Relaxed point defects in Y2Pb2O7 (Fd-3m)

Each is one defect in a periodic cell, named by the atoms that it adds and removes. Nearby atoms may have rearranged, and its site needn't be the most stable one. Unless it was free, the lattice is the bulk crystal's, which may come from another functional.

One O vacancy (O55Pb16Y16), relaxed in HSE06:
87
Lattice="0 10.6252 0 -10.6252 0 0 -10.6252 10.6252 10.6252" pbc="T T T"
Y -2.663 2.646 0.01
Y -10.593 5.286 0.023
Pb -5.365 5.254 0.038
Pb -8.065 2.46 0.196
O -1.404 9.323 0.993
O -6.605 3.81 1.133
O -11.6 1.328 1.328
O -4.045 1.328 1.328
O -9.279 6.641 1.328
O -6.389 6.641 1.328
O -1.567 6.641 1.328
O -3.998 8.933 1.269
O -9.361 9.487 1.262
O -9.361 3.794 1.394
O -3.998 4.349 1.387
O -6.605 9.472 1.523
O -12.029 3.959 1.663
Pb -8.065 10.822 2.46
Y -10.593 7.996 2.633
Pb -5.365 8.028 2.618
Y -2.663 10.635 2.646
Pb -10.66 2.692 2.692
Y -7.991 5.312 2.668
Pb -13.273 5.376 2.677
Y -5.16 2.796 2.796
O -3.99 6.714 3.654
O -6.605 11.759 3.81
O -9.361 12.019 3.794
O -8.902 9.392 3.89
O -4.317 9.373 3.908
O -14.296 4.046 4.046
O -9.598 4.022 4.022
O -6.63 4.04 4.04
O -11.956 6.355 4.011
O -6.63 6.987 3.976
O -11.946 9.317 3.965
O -12.029 12.289 3.959
O -9.31 6.687 4.276
O -14.623 12.013 4.349
Y -15.958 5.35 5.35
Pb -10.612 5.334 5.334
Y -13.283 7.991 5.291
Pb -7.972 8.018 5.264
Y -10.593 10.649 5.286
Pb -5.365 10.663 5.254
Y -7.991 13.293 5.312
Pb -13.273 13.302 5.376
O -6.63 9.306 6.294
O -11.956 14.637 6.355
O -14.597 6.641 6.641
O -11.642 6.641 6.641
O -6.985 6.641 6.641
O -9.31 9.006 6.594
O -14.615 9.627 6.568
O -17.015 11.953 6.641
O -12.192 11.953 6.641
O -9.279 11.953 6.641
O -14.615 14.279 6.714
O -9.31 14.901 6.687
O -11.956 9.27 6.926
O -17.256 14.601 6.987
Y -15.958 7.932 7.932
Pb -10.612 7.948 7.948
Pb -13.273 10.605 7.906
Y -7.991 10.614 7.969
Pb -15.99 13.244 8.028
Y -10.593 13.258 7.996
Pb -18.597 15.889 8.018
Y -13.283 15.916 7.991
O -14.623 11.894 8.933
O -9.31 17.219 9.006
O -17.255 9.241 9.241
O -14.296 9.236 9.236
O -9.598 9.259 9.259
O -12.029 11.618 9.323
O -11.946 14.59 9.317
O -17.256 16.92 9.306
O -11.956 17.551 9.27
O -19.527 14.515 9.392
O -14.942 14.534 9.373
O -19.986 11.887 9.487
O -17.23 12.148 9.472
O -14.615 17.193 9.627
Y -15.786 10.486 10.486
Pb -10.66 10.59 10.59
Pb -13.273 18.531 10.605
Y -18.617 18.594 10.614
